Relaxed point defects in Ag2GeS3 (Cmc21)

Each is one defect in a periodic cell, named by the atoms that it adds and removes. Nearby atoms may have rearranged, and its site needn't be the most stable one. Unless it was free, the lattice is the bulk crystal's, which may come from another functional.

Ga in place of one Ge atom (Ag16GaGe7S24, charge +1), loosely relaxed in r2SCAN:
48
Lattice="0 7.0404 -6.4509 0 7.0404 6.4509 11.814 0 0" pbc="T T T"
S 5.88 8.035 -4.28
S 1.103 8.069 -4.156
S 10.738 8.059 -4.159
S 4.085 4.87 -3.982
S 7.727 4.872 -3.979
Ge 5.904 5.914 -3.397
Ag 1.932 5.881 -3.209
Ag 9.884 5.879 -3.215
Ga 0.002 9.836 -3.202
Ag 7.353 9.728 -3.053
Ag 4.421 9.743 -3.031
S 0.001 2.534 -1.053
S 5.915 6.028 -1.058
S 11.811 9.581 -0.973
S 4.072 2.189 -0.703
S 7.738 2.189 -0.688
S 1.864 5.687 -0.725
S 9.95 5.693 -0.724
S 4.028 9.149 -0.678
S 7.779 9.155 -0.698
S 1.859 12.683 -0.692
S 9.948 12.685 -0.676
Ge 5.903 1.131 -0.164
Ge 11.813 4.675 -0.204
Ge 5.909 8.139 -0.165
Ag 1.944 1.056 -0.104
Ag 9.87 1.059 -0.094
Ge -0.001 11.691 -0.115
Ag 4.066 4.594 -0.032
Ag 7.758 4.6 -0.014
Ag 1.795 8.051 0.041
Ag 10 8.057 0.037
Ag 4.096 11.591 -0.045
Ag 7.702 11.595 -0.038
S 11.799 4.72 2.135
S 5.912 8.076 2.173
S 0.003 11.569 2.208
S 4.048 4.934 2.474
S 7.773 4.931 2.493
S 1.854 8.429 2.529
S 9.956 8.443 2.521
Ge 5.91 5.958 3.029
Ge 0 9.447 3.068
Ag 4.061 9.525 3.233
Ag 1.866 6.046 3.282
Ag 9.947 6.069 3.304
Ag 7.755 9.533 3.257
S 5.906 6.057 5.369

Ga in place of one Ge atom (Ag16GaGe7S24, charge +2, atomic moments summing to 0.8 μB), loosely relaxed in r2SCAN:
48
Lattice="0 7.0404 -6.4509 0 7.0404 6.4509 11.814 0 0" pbc="T T T"
S 5.849 8.043 -4.267
S 1.094 8.045 -4.18
S 10.752 8.028 -4.187
S 4.081 4.874 -3.983
S 7.717 4.875 -3.983
Ge 5.897 5.924 -3.38
Ag 1.932 5.873 -3.21
Ag 9.871 5.877 -3.223
Ga 0.004 9.841 -3.237
Ag 7.35 9.728 -3.072
Ag 4.41 9.787 -3.016
S 0.006 2.543 -1.046
S 5.926 6.031 -1.044
S 11.802 9.573 -1.003
S 4.076 2.202 -0.714
S 7.746 2.197 -0.666
S 1.862 5.71 -0.736
S 9.958 5.714 -0.744
S 4.028 9.153 -0.679
S 7.783 9.174 -0.713
S 1.876 12.685 -0.674
S 9.951 12.682 -0.671
Ge 0.001 4.687 -0.21
Ge 5.915 8.149 -0.164
Ag 1.972 1.05 -0.102
Ag 9.861 1.042 -0.096
Ge 5.9 1.133 -0.145
Ge 0.009 11.673 -0.117
Ag 4.041 4.609 -0.018
Ag 7.796 4.609 0.013
Ag 4.122 11.586 -0.032
Ag 7.707 11.593 -0.029
Ag 1.795 8.069 0.058
Ag 9.976 8.067 0.06
S 11.797 4.735 2.131
S 5.928 8.099 2.173
S -0.001 11.561 2.198
S 7.774 4.945 2.505
S 4.042 4.964 2.475
S 1.857 8.429 2.533
S 9.938 8.448 2.534
Ge 5.909 5.985 3.032
Ge 11.813 9.447 3.072
Ag 4.07 9.54 3.234
Ag 1.846 6.064 3.322
Ag 9.953 6.095 3.336
Ag 7.749 9.566 3.297
S 5.914 6.072 5.374

Ga in place of one Ge atom (Ag32GaGe15S48, charge -1), relaxed in r2SCAN:
96
Lattice="11.814 -7.0404 0 -11.814 -7.0404 0 0 -7.0404 -12.9017" pbc="T T T"
Ag -4.058 -16.573 -12.888
Ag 4.052 -16.577 -12.889
Ag 1.825 -13.054 -12.887
Ag -10.026 -13.034 -12.851
Ag -1.834 -13.048 -12.889
Ag -4.078 -9.515 -12.884
Ag 4.061 -9.515 -12.89
Ag 10.004 -13.046 -12.848
S 0.004 -16.58 -10.761
S -5.892 -13.083 -10.735
S 5.899 -13.083 -10.734
S 0.002 -9.559 -10.731
S -4.055 -16.231 -10.376
S 4.053 -16.235 -10.375
S -9.922 -12.714 -10.381
S -1.853 -12.708 -10.378
S 1.85 -12.703 -10.379
S 9.92 -12.713 -10.38
S -4.055 -9.187 -10.374
S 4.054 -9.19 -10.377
Ga 0 -18.742 -9.864
Ge -5.906 -15.204 -9.861
Ge 5.903 -15.205 -9.861
Ge -0.002 -11.675 -9.859
Ag -1.814 -15.137 -9.675
Ag 1.818 -15.133 -9.674
Ag -7.766 -11.611 -9.674
Ag -4.075 -11.593 -9.657
Ag 4.077 -11.593 -9.657
Ag 7.766 -11.608 -9.674
Ag -1.811 -8.041 -9.667
Ag 1.81 -8.042 -9.666
S -0.004 -11.557 -7.51
S -5.913 -8.036 -7.508
S 5.907 -8.036 -7.507
S -0.002 -4.513 -7.469
S -1.838 -15.459 -7.159
S 1.84 -15.455 -7.156
S -7.748 -11.94 -7.154
S 7.749 -11.937 -7.153
S -1.85 -8.419 -7.157
S 1.851 -8.419 -7.154
S -4.045 -11.943 -7.146
S 4.046 -11.946 -7.148
Ge 0.001 -16.523 -6.621
Ge -5.903 -12.962 -6.621
Ge 5.904 -12.962 -6.621
Ge 0 -9.443 -6.627
Ag -7.754 -9.52 -6.459
Ag -4.071 -9.521 -6.455
Ag 4.071 -9.524 -6.455
Ag 7.754 -9.519 -6.459
Ag -1.824 -5.995 -6.461
Ag 1.823 -5.997 -6.46
Ag -1.813 -13.055 -6.442
Ag 1.81 -13.052 -6.439
S 0 -9.565 -4.283
S -5.907 -6.047 -4.271
S 5.911 -6.048 -4.271
S 0.004 -2.528 -4.264
S -1.845 -12.697 -3.933
S 1.843 -12.693 -3.931
S -7.76 -9.189 -3.938
S -4.061 -9.181 -3.943
S 4.058 -9.185 -3.942
S 7.757 -9.186 -3.94
S -1.849 -5.667 -3.934
S 1.847 -5.666 -3.934
Ge -0.002 -11.666 -3.366
Ge -5.912 -8.165 -3.392
Ge 5.908 -8.165 -3.394
Ge -0.001 -4.639 -3.393
Ag -4.072 -11.593 -3.223
Ag 4.072 -11.594 -3.218
Ag -9.984 -8.07 -3.226
Ag -1.825 -8.079 -3.229
Ag 1.823 -8.082 -3.233
Ag 9.985 -8.072 -3.23
Ag -4.068 -4.561 -3.22
Ag 4.069 -4.561 -3.218
S -0.01 -11.543 -1.042
S -5.904 -8.044 -1.047
S 5.89 -8.042 -1.049
S -0.004 -4.521 -1.041
S -4.057 -11.942 -0.72
S 4.051 -11.949 -0.72
S -9.971 -8.409 -0.718
S -1.854 -8.407 -0.737
S 1.85 -8.41 -0.739
S 9.96 -8.417 -0.724
S -4.057 -4.888 -0.708
S 4.051 -4.894 -0.708
Ge -5.91 -5.915 -0.176
Ge 5.907 -5.914 -0.175
Ge -0.005 -2.395 -0.175
Ge -0.003 -9.413 -0.132

Ga in place of one Ge atom (Ag32GaGe15S48, atomic moments summing to 0.8 μB), relaxed in r2SCAN:
96
Lattice="11.814 -7.0404 0 -11.814 -7.0404 0 0 -7.0404 -12.9017" pbc="T T T"
Ag -4.051 -16.574 -12.888
Ag 4.051 -16.578 -12.887
Ag -1.831 -13.051 -12.884
Ag 1.827 -13.055 -12.884
Ag -4.07 -9.521 -12.881
Ag 4.063 -9.522 -12.883
Ag 10.004 -13.052 -12.829
Ag -10.018 -13.045 -12.837
S 0.002 -16.581 -10.759
S -5.892 -13.088 -10.733
S 5.9 -13.088 -10.733
S 0.003 -9.556 -10.731
S -4.048 -16.234 -10.379
S 4.047 -16.241 -10.375
S -9.922 -12.717 -10.376
S -1.855 -12.705 -10.38
S 1.855 -12.702 -10.381
S 9.921 -12.712 -10.371
S -4.052 -9.186 -10.376
S 4.052 -9.189 -10.377
Ga 0.002 -18.733 -9.853
Ge -5.903 -15.206 -9.858
Ge 5.902 -15.207 -9.858
Ge 0 -11.672 -9.863
Ag -1.811 -15.13 -9.669
Ag 1.814 -15.128 -9.668
Ag -7.769 -11.613 -9.664
Ag -4.076 -11.592 -9.653
Ag 4.079 -11.59 -9.652
Ag 7.763 -11.605 -9.663
Ag -1.812 -8.039 -9.652
Ag 1.815 -8.04 -9.649
S -0.003 -11.558 -7.515
S -5.916 -8.041 -7.507
S 5.908 -8.04 -7.508
S -0.002 -4.512 -7.466
S -1.839 -15.457 -7.161
S 1.84 -15.454 -7.157
S -7.751 -11.941 -7.154
S 7.752 -11.937 -7.151
S -1.851 -8.42 -7.154
S 1.854 -8.417 -7.15
S -4.043 -11.941 -7.148
S 4.043 -11.946 -7.15
Ge 0 -16.521 -6.616
Ge -5.9 -12.966 -6.621
Ge 5.903 -12.966 -6.621
Ge 0.002 -9.447 -6.625
Ag 7.757 -9.52 -6.452
Ag -1.82 -5.999 -6.453
Ag 1.82 -5.996 -6.452
Ag -1.812 -13.056 -6.436
Ag 1.808 -13.055 -6.433
Ag -7.757 -9.524 -6.449
Ag -4.075 -9.525 -6.444
Ag 4.074 -9.528 -6.446
S 0.002 -9.564 -4.286
S -5.907 -6.048 -4.273
S 5.914 -6.048 -4.274
S 0.004 -2.525 -4.261
S -1.844 -12.699 -3.934
S 1.845 -12.694 -3.933
S -7.761 -9.191 -3.937
S -4.059 -9.184 -3.94
S 4.058 -9.187 -3.941
S 7.762 -9.188 -3.939
S -1.851 -5.669 -3.934
S 1.85 -5.667 -3.934
Ge -0.001 -11.665 -3.365
Ge -5.911 -8.164 -3.392
Ge 5.911 -8.165 -3.394
Ge -0.001 -4.638 -3.396
Ag -4.067 -11.594 -3.215
Ag 4.07 -11.593 -3.212
Ag -9.983 -8.068 -3.223
Ag -1.825 -8.077 -3.228
Ag 1.826 -8.079 -3.23
Ag 9.987 -8.07 -3.224
Ag -4.068 -4.56 -3.216
Ag 4.071 -4.561 -3.215
S -0.008 -11.548 -1.04
S -5.904 -8.046 -1.046
S 5.895 -8.046 -1.049
S -0.002 -4.52 -1.045
S -4.053 -11.943 -0.717
S 4.049 -11.949 -0.718
S -9.966 -8.408 -0.721
S -1.853 -8.406 -0.74
S 1.852 -8.409 -0.739
S 9.964 -8.413 -0.723
S -4.054 -4.891 -0.708
S 4.052 -4.895 -0.71
Ge -5.91 -5.92 -0.176
Ge 5.908 -5.921 -0.176
Ge 0 -2.399 -0.176
Ge -0.002 -9.419 -0.134

V in place of one Ge atom (Ag16Ge7S24V, charge +1), loosely relaxed in r2SCAN:
48
Lattice="0 7.0404 -6.4509 0 7.0404 6.4509 11.814 0 0" pbc="T T T"
S 5.894 8.041 -4.301
S 4.076 4.86 -3.988
S 7.741 4.871 -3.997
S 1.724 8.473 -3.917
S 10.074 8.482 -3.912
Ge 5.907 5.912 -3.429
Ag 1.928 6.029 -3.307
Ag 9.891 6.025 -3.302
V 11.809 9.571 -3.298
Ag 4.035 9.478 -3.222
Ag 7.749 9.477 -3.23
S 5.914 6.014 -1.088
S 11.806 2.516 -1.022
S 0.004 9.555 -1.005
S 1.856 5.714 -0.798
S 9.957 5.725 -0.787
S 4.043 2.162 -0.701
S 7.754 2.162 -0.705
S 4.038 9.162 -0.723
S 7.77 9.167 -0.733
S 1.854 12.696 -0.706
S 9.961 12.702 -0.702
Ge 11.811 4.692 -0.281
Ge 5.899 1.12 -0.193
Ge 5.908 8.141 -0.207
Ag 4.095 11.581 -0.053
Ag 7.708 11.592 -0.06
Ge 0 11.684 -0.131
Ag 1.888 1.002 0.037
Ag 4.062 4.593 -0.021
Ag 7.751 4.597 -0.004
Ag 9.896 1.001 0.056
Ag 1.822 8.06 0.099
Ag 9.982 8.075 0.096
S 0.012 4.512 2.067
S 5.916 8.031 2.138
S 0.002 11.57 2.208
S 4.051 4.868 2.49
S 7.785 4.871 2.508
S 1.855 8.396 2.568
S 9.965 8.404 2.562
Ge 5.914 5.896 3.013
Ge 0.003 9.433 3.094
Ag 1.783 5.97 3.241
Ag 10.065 5.974 3.242
Ag 4.088 9.502 3.237
Ag 7.743 9.52 3.237
S 5.902 6.04 5.356

V in place of one Ge atom (Ag16Ge7S24V, charge -1, atomic moments summing to 1.7 μB), loosely relaxed in r2SCAN:
48
Lattice="0 7.0404 -6.4509 0 7.0404 6.4509 11.814 0 0" pbc="T T T"
S 5.898 8.038 -4.296
S 4.07 4.861 -3.966
S 7.736 4.855 -3.979
S 1.852 8.349 -3.962
S 9.917 8.343 -3.957
Ge 5.906 5.907 -3.431
V 11.79 9.441 -3.364
Ag 3.988 9.47 -3.255
Ag 1.876 5.987 -3.218
Ag 9.932 5.964 -3.229
Ag 7.79 9.489 -3.249
S 0.002 2.56 -1.066
S 5.917 6.026 -1.083
S 0.03 9.577 -0.997
S 4.049 2.148 -0.697
S 7.766 2.139 -0.702
S 1.866 5.701 -0.723
S 9.958 5.714 -0.722
S 4.053 9.184 -0.723
S 7.765 9.187 -0.721
S 1.834 12.729 -0.749
S 9.983 12.732 -0.74
Ge 5.906 1.124 -0.184
Ge 0.002 4.697 -0.157
Ge 5.91 8.167 -0.201
Ge 0.002 11.664 -0.175
Ag 7.779 11.622 -0.062
Ag 1.792 1.031 0.025
Ag 10.039 1.039 0.036
Ag 4.078 4.571 0
Ag 7.758 4.569 -0.002
Ag 10.035 8.122 0.033
Ag 4.019 11.606 -0.041
Ag 1.81 8.093 0.066
S 11.807 4.535 2.111
S 5.902 8.037 2.148
S 0.003 11.584 2.178
S 4.053 4.87 2.52
S 7.76 4.878 2.522
S 9.958 8.441 2.533
S 1.856 8.433 2.556
Ge 5.904 5.903 3.028
Ge 11.812 9.474 3.069
Ag 1.801 5.994 3.176
Ag 10.018 6.009 3.187
Ag 4.102 9.511 3.254
Ag 7.714 9.511 3.254
S 5.896 6.032 5.382

V in place of one Ge atom (Ag16Ge7S24V, atomic moments summing to 0.9 μB), loosely relaxed in r2SCAN:
48
Lattice="0 7.0404 -6.4509 0 7.0404 6.4509 11.814 0 0" pbc="T T T"
S 5.906 8.039 -4.297
S 4.079 4.865 -3.977
S 7.749 4.869 -3.987
S 1.856 8.426 -3.947
S 9.968 8.414 -3.944
Ge 5.913 5.909 -3.429
V 0.001 9.414 -3.384
Ag 1.902 6.014 -3.267
Ag 9.929 5.992 -3.264
Ag 4.065 9.511 -3.209
Ag 7.75 9.501 -3.221
S 5.921 6.023 -1.082
S 0.01 9.566 -1.061
S 0.003 2.522 -1.048
S 1.856 5.698 -0.759
S 9.974 5.708 -0.751
S 4.052 2.156 -0.704
S 7.769 2.157 -0.7
S 4.048 9.169 -0.707
S 7.779 9.172 -0.719
S 1.854 12.7 -0.735
S 9.975 12.701 -0.731
Ge 5.91 1.128 -0.184
Ge 0.007 4.67 -0.187
Ge 5.917 8.154 -0.201
Ge 0.008 11.657 -0.177
Ag 7.742 11.604 -0.059
Ag 1.848 1.004 0.015
Ag 9.964 0.998 0.021
Ag 4.062 4.584 -0.022
Ag 7.771 4.593 -0.005
Ag 4.075 11.596 -0.049
Ag 1.787 8.074 0.058
Ag 10.035 8.087 0.057
S 0.004 4.477 2.112
S 5.923 8.037 2.148
S 0.01 11.568 2.174
S 4.06 4.885 2.494
S 7.781 4.883 2.512
S 1.86 8.414 2.541
S 9.969 8.426 2.536
Ge 5.919 5.905 3.023
Ge 0.01 9.452 3.075
Ag 1.796 5.985 3.204
Ag 10.045 6.001 3.207
Ag 4.089 9.503 3.234
Ag 7.748 9.522 3.246
S 5.91 6.044 5.369

B in place of one Ge atom (Ag16BGe7S24, charge -1), loosely relaxed in r2SCAN:
48
Lattice="0 7.0404 -6.4509 0 7.0404 6.4509 11.814 0 0" pbc="T T T"
S 5.904 8.095 -4.264
S 1.594 8.547 -3.981
S 10.218 8.547 -3.994
B -0.001 9.388 -4.003
S 4.029 4.958 -3.932
S 7.789 4.955 -3.925
Ge 5.909 5.946 -3.407
Ag 3.895 9.518 -3.272
Ag 7.918 9.515 -3.276
Ag 1.743 6.164 -3.218
Ag 10.075 6.165 -3.214
S 0.003 2.508 -1.087
S 5.911 6.036 -1.058
S 0.002 9.598 -1.068
S 7.78 9.165 -0.75
S 4.057 2.148 -0.721
S 7.752 2.151 -0.728
S 1.839 5.7 -0.709
S 9.975 5.703 -0.704
S 4.029 9.165 -0.743
S 1.821 12.693 -0.688
S 9.999 12.697 -0.685
Ge 5.906 1.125 -0.171
Ge 0 4.625 -0.199
Ge 5.906 8.182 -0.208
Ge 0.003 11.563 -0.122
Ag 1.829 1.005 -0.007
Ag 9.975 1.01 -0.017
Ag 4.043 4.568 -0.019
Ag 7.772 4.571 -0.011
Ag 1.702 8.152 0.028
Ag 10.106 8.152 0.018
Ag 4.035 11.579 -0.007
Ag 7.789 11.58 -0.002
S 0 4.229 2.089
S 5.905 8.074 2.156
S 11.812 11.54 2.228
S 4.053 4.918 2.501
S 7.772 4.915 2.51
S 1.84 8.306 2.562
S 9.976 8.312 2.554
Ge 5.911 5.93 3.04
Ge 0.001 9.399 3.043
Ag 1.694 5.844 3.239
Ag 10.127 5.849 3.24
Ag 4.014 9.555 3.193
Ag 7.797 9.552 3.189
S 5.914 6.028 5.403

B in place of one Ge atom (Ag16BGe7S24, charge +1), loosely relaxed in r2SCAN:
48
Lattice="0 7.0404 -6.4509 0 7.0404 6.4509 11.814 0 0" pbc="T T T"
S 5.875 8.066 -4.265
S 4.063 4.914 -3.952
S 7.753 4.923 -3.956
S 10.766 8.244 -4.015
S 1.067 8.255 -4.016
Ge 5.906 5.938 -3.383
B 0.002 9.684 -3.311
Ag 1.833 5.819 -3.113
Ag 9.984 5.813 -3.108
Ag 4.413 9.809 -2.98
Ag 7.351 9.774 -3.005
S 0.004 9.684 -1.373
S 11.812 2.465 -1.097
S 5.918 6.04 -1.04
S 4.067 2.186 -0.716
S 7.741 2.18 -0.709
S 4.014 9.131 -0.659
S 7.801 9.14 -0.675
S 1.876 12.763 -0.705
S 9.94 12.77 -0.698
S 1.824 5.643 -0.615
S 9.989 5.649 -0.605
Ge 0 11.737 -0.274
Ge 5.901 1.135 -0.153
Ge 0 4.538 -0.103
Ag 1.613 8.113 -0.108
Ge 5.915 8.149 -0.142
Ag 10.193 8.118 -0.116
Ag 1.941 1.094 0.013
Ag 9.87 1.1 0.034
Ag 4.086 4.581 -0.018
Ag 7.736 4.578 0.004
Ag 4.074 11.578 -0.02
Ag 7.734 11.589 -0.023
S 0 11.547 2.105
S 5.912 8.111 2.198
S 11.802 4.336 2.281
S 1.827 8.372 2.417
S 9.977 8.39 2.408
S 4.046 4.976 2.481
S 7.768 4.963 2.505
Ge 11.812 9.421 2.997
Ge 5.908 5.992 3.054
Ag 1.748 5.997 3.242
Ag 10.058 6.02 3.247
Ag 3.969 9.523 3.196
Ag 7.84 9.539 3.214
S 5.904 6.054 5.402

B in place of one Ge atom (Ag16BGe7S24, atomic moments summing to 0.8 μB), loosely relaxed in r2SCAN:
48
Lattice="0 7.0404 -6.4509 0 7.0404 6.4509 11.814 0 0" pbc="T T T"
S 5.907 8.098 -4.278
S 1.584 8.556 -4.009
S 10.213 8.561 -4.011
B 11.807 9.406 -4.024
S 4.023 4.963 -3.943
S 7.793 4.962 -3.937
Ge 5.907 5.952 -3.42
Ag 3.897 9.519 -3.261
Ag 1.739 6.183 -3.218
Ag 10.083 6.192 -3.209
Ag 7.91 9.537 -3.247
S 0.001 2.497 -1.092
S 5.909 6.034 -1.07
S 0.007 9.591 -1.086
S 4.033 9.164 -0.754
S 4.062 2.15 -0.745
S 7.766 2.154 -0.731
S 1.849 5.696 -0.733
S 9.983 5.704 -0.723
S 7.794 9.167 -0.748
S 1.829 12.68 -0.7
S 10.001 12.676 -0.711
Ge 5.912 1.122 -0.181
Ge 0.007 4.619 -0.22
Ge 5.911 8.171 -0.214
Ge 0.008 11.55 -0.122
Ag 1.864 0.984 -0.012
Ag 9.952 0.966 -0.005
Ag 4.042 4.558 -0.006
Ag 7.775 4.575 -0.017
Ag 1.689 8.131 0.035
Ag 10.114 8.148 0.021
Ag 4.048 11.566 0.005
Ag 7.777 11.576 0.008
S 0.002 4.237 2.075
S 5.907 8.071 2.146
S 11.807 11.539 2.221
S 4.033 4.909 2.495
S 7.763 4.908 2.49
S 1.839 8.314 2.547
S 9.967 8.311 2.541
Ge 5.901 5.932 3.028
Ge 11.808 9.399 3.041
Ag 1.692 5.87 3.241
Ag 10.12 5.856 3.229
Ag 4.019 9.567 3.18
Ag 7.801 9.568 3.203
S 5.915 6.03 5.386

Cr in place of one Ge atom (Ag16CrGe7S24, charge +2, atomic moments summing to 1.8 μB), loosely relaxed in r2SCAN:
48
Lattice="0 7.0404 -6.4509 0 7.0404 6.4509 11.814 0 0" pbc="T T T"
S 5.898 8.073 -4.296
S 4.065 4.888 -3.992
S 7.745 4.898 -3.998
S 1.778 8.444 -3.955
S 10.031 8.426 -3.953
Ge 5.902 5.943 -3.429
Cr 11.81 9.443 -3.369
Ag 1.916 6.037 -3.236
Ag 9.9 6.024 -3.236
Ag 4.018 9.518 -3.202
Ag 7.791 9.503 -3.207
S 5.916 6.023 -1.085
S 11.806 9.535 -1.081
S 0.005 2.507 -1.03
S 1.856 5.71 -0.753
S 4.041 2.167 -0.714
S 7.78 2.164 -0.704
S 9.968 5.704 -0.75
S 4.033 9.166 -0.725
S 7.787 9.174 -0.728
S 1.862 12.68 -0.739
S 9.963 12.684 -0.738
Ge 5.906 1.133 -0.185
Ge 0.006 4.65 -0.197
Ge 5.911 8.15 -0.209
Ge 0.004 11.64 -0.183
Ag 1.901 0.965 0.035
Ag 9.928 0.967 0.038
Ag 4.058 4.583 0.002
Ag 7.757 4.58 0.017
Ag 4.088 11.576 -0.039
Ag 7.719 11.589 -0.04
Ag 1.777 8.074 0.084
Ag 10.011 8.063 0.099
S 0 4.451 2.122
S 5.912 8.058 2.141
S -0.001 11.568 2.171
S 4.037 4.889 2.49
S 7.765 4.885 2.504
S 1.849 8.412 2.54
S 9.947 8.425 2.549
Ge 5.902 5.93 3.019
Ge 11.811 9.46 3.083
Ag 1.782 6.003 3.221
Ag 10.025 6.006 3.223
Ag 4.073 9.535 3.237
Ag 7.746 9.565 3.262
S 5.905 6.052 5.363

Cr in place of one Ge atom (Ag16CrGe7S24, atomic moments summing to 1.8 μB), relaxed in r2SCAN:
48
Lattice="0 7.0404 -6.4509 0 7.0404 6.4509 11.814 0 0" pbc="T T T"
S 5.901 8.053 -4.288
S 4.068 4.88 -3.973
S 7.745 4.883 -3.983
S 1.789 8.412 -3.957
S 10.024 8.409 -3.953
Ge 5.907 5.919 -3.424
Cr 0 9.454 -3.353
Ag 1.896 6.019 -3.23
Ag 9.923 6.007 -3.236
Ag 3.999 9.477 -3.233
Ag 7.804 9.473 -3.241
S 5.916 6.025 -1.078
S 0.003 9.561 -1.052
S 11.811 2.518 -1.047
S 4.048 2.162 -0.709
S 7.753 2.165 -0.703
S 1.852 5.687 -0.73
S 9.967 5.699 -0.728
S 4.041 9.171 -0.717
S 7.769 9.176 -0.725
S 1.844 12.707 -0.738
S 9.97 12.713 -0.731
Ge 5.901 1.131 -0.182
Ge 0 4.656 -0.18
Ge 5.907 8.158 -0.2
Ge 0 11.664 -0.179
Ag 7.744 11.608 -0.055
Ag 1.855 1.013 0.018
Ag 9.947 1.018 0.025
Ag 4.074 4.583 -0.002
Ag 7.757 4.593 0.014
Ag 4.056 11.593 -0.043
Ag 1.783 8.08 0.058
Ag 10.022 8.094 0.056
S 11.813 4.47 2.122
S 5.912 8.037 2.15
S 0.003 11.582 2.175
S 4.05 4.875 2.513
S 7.771 4.877 2.53
S 1.848 8.423 2.542
S 9.96 8.433 2.538
Ge 5.907 5.904 3.033
Ge -0.001 9.466 3.072
Ag 1.788 5.995 3.196
Ag 10.039 6.006 3.201
Ag 4.085 9.516 3.23
Ag 7.731 9.533 3.246
S 5.898 6.044 5.38

Cr in place of one Ge atom (Ag16CrGe7S24, charge -2, atomic moments summing to 3.3 μB), loosely relaxed in r2SCAN:
48
Lattice="0 7.0404 -6.4509 0 7.0404 6.4509 11.814 0 0" pbc="T T T"
S 5.918 8.04 -4.266
S 4.096 4.834 -3.974
S 7.747 4.844 -3.972
S 1.855 8.275 -3.955
S 9.981 8.339 -3.98
Cr 0.023 9.531 -3.457
Ge 5.918 5.896 -3.43
Ag 9.944 5.995 -3.282
Ag 3.938 9.438 -3.269
Ag 7.89 9.467 -3.265
Ag 1.899 5.938 -3.231
S 5.903 6.027 -1.074
S 0.007 2.596 -1.04
S 0.011 9.563 -1.04
S 9.932 5.746 -0.776
S 4.051 2.135 -0.691
S 7.764 2.136 -0.694
S 1.879 5.727 -0.734
S 4.041 9.182 -0.72
S 7.769 9.175 -0.73
S 1.812 12.723 -0.75
S 10.007 12.72 -0.74
Ge 5.908 1.12 -0.158
Ge 11.801 4.763 -0.172
Ge 5.905 8.181 -0.203
Ge 0.007 11.595 -0.148
Ag 3.997 11.612 -0.058
Ag 7.821 11.606 -0.059
Ag 10.057 1.025 0.027
Ag 4.056 4.561 0.019
Ag 7.776 4.575 -0.009
Ag 1.757 1.029 0.05
Ag 1.758 8.123 0.063
Ag 10.062 8.126 0.05
S 11.758 4.652 2.053
S 5.899 8.027 2.152
S 0.008 11.597 2.23
S 4.048 4.85 2.543
S 7.746 4.858 2.523
S 1.838 8.423 2.572
S 9.956 8.462 2.551
Ge 5.898 5.894 3.051
Ge 11.811 9.495 3.103
Ag 1.785 5.969 3.181
Ag 9.96 6.029 3.194
Ag 4.085 9.488 3.257
Ag 7.699 9.505 3.264
S 5.912 6.026 5.418

Cr in place of one Ge atom (Ag16CrGe7S24, charge -1, atomic moments summing to 2.6 μB), loosely relaxed in r2SCAN:
48
Lattice="0 7.0404 -6.4509 0 7.0404 6.4509 11.814 0 0" pbc="T T T"
S 5.905 8.026 -4.278
S 4.085 4.84 -3.992
S 7.75 4.851 -3.99
S 1.775 8.374 -3.88
S 10.041 8.4 -3.911
Ge 5.914 5.886 -3.432
Ag 1.887 5.979 -3.289
Ag 9.95 6.006 -3.314
Ag 3.944 9.437 -3.275
Ag 7.868 9.437 -3.283
Cr 0.004 9.593 -3.272
S 5.915 6.028 -1.077
S 0.008 2.596 -1.048
S 0.008 9.513 -0.951
S 1.872 5.703 -0.791
S 9.941 5.712 -0.815
S 4.038 2.135 -0.695
S 7.764 2.138 -0.698
S 4.049 9.175 -0.731
S 7.761 9.177 -0.742
S 1.818 12.739 -0.737
S 9.997 12.738 -0.723
Ge 5.902 1.124 -0.168
Ge 11.807 4.756 -0.183
Ge 5.907 8.17 -0.203
Ge 0.003 11.631 -0.173
Ag 4.016 11.604 -0.074
Ag 7.79 11.608 -0.071
Ag 4.057 4.573 -0.012
Ag 7.78 4.579 -0.001
Ag 1.779 1.061 0.094
Ag 10.033 1.07 0.063
Ag 1.825 8.062 0.078
Ag 9.986 8.062 0.063
S 11.784 4.646 2.054
S 5.905 8.006 2.151
S 0.008 11.569 2.176
S 4.052 4.849 2.512
S 7.76 4.851 2.523
S 9.949 8.445 2.548
S 1.852 8.419 2.565
Ge 5.904 5.876 3.036
Ge 11.812 9.463 3.083
Ag 1.81 5.968 3.188
Ag 9.978 6.01 3.21
Ag 4.095 9.489 3.247
Ag 7.699 9.508 3.254
S 5.906 6.037 5.388

Cr in place of one Ge atom (Ag16CrGe7S24, charge +1, atomic moments summing to 1 μB), loosely relaxed in r2SCAN:
48
Lattice="0 7.0404 -6.4509 0 7.0404 6.4509 11.814 0 0" pbc="T T T"
S 5.894 8.066 -4.298
S 4.073 4.883 -3.99
S 7.744 4.891 -3.995
S 10.036 8.444 -3.936
S 1.779 8.455 -3.945
Ge 5.907 5.935 -3.431
Cr -0.001 9.457 -3.354
Ag 1.93 6.043 -3.253
Ag 9.894 6.022 -3.249
Ag 4.024 9.514 -3.202
Ag 7.765 9.502 -3.22
S 5.912 6.019 -1.086
S 11.811 9.554 -1.071
S 11.811 2.502 -1.026
S 1.842 5.701 -0.757
S 4.039 2.165 -0.703
S 7.768 2.16 -0.705
S 9.97 5.703 -0.747
S 4.029 9.151 -0.715
S 7.778 9.164 -0.728
S 1.856 12.685 -0.733
S 9.96 12.691 -0.725
Ge 5.903 1.129 -0.189
Ge 11.812 4.646 -0.193
Ge 5.909 8.148 -0.205
Ge 0 11.662 -0.167
Ag 4.081 11.568 -0.054
Ag 7.715 11.588 -0.058
Ag 1.889 0.971 0.042
Ag 4.056 4.594 -0.019
Ag 7.747 4.594 0.004
Ag 9.914 0.974 0.053
Ag 1.764 8.069 0.077
Ag 10.022 8.078 0.077
S 0.004 4.462 2.129
S 5.913 8.048 2.145
S 0.005 11.577 2.188
S 4.051 4.886 2.488
S 7.781 4.89 2.51
S 1.854 8.419 2.544
S 9.963 8.429 2.543
Ge 5.913 5.913 3.02
Ge 0.003 9.455 3.085
Ag 1.792 5.998 3.214
Ag 10.052 6.01 3.22
Ag 4.075 9.522 3.234
Ag 7.752 9.539 3.242
S 5.899 6.044 5.366
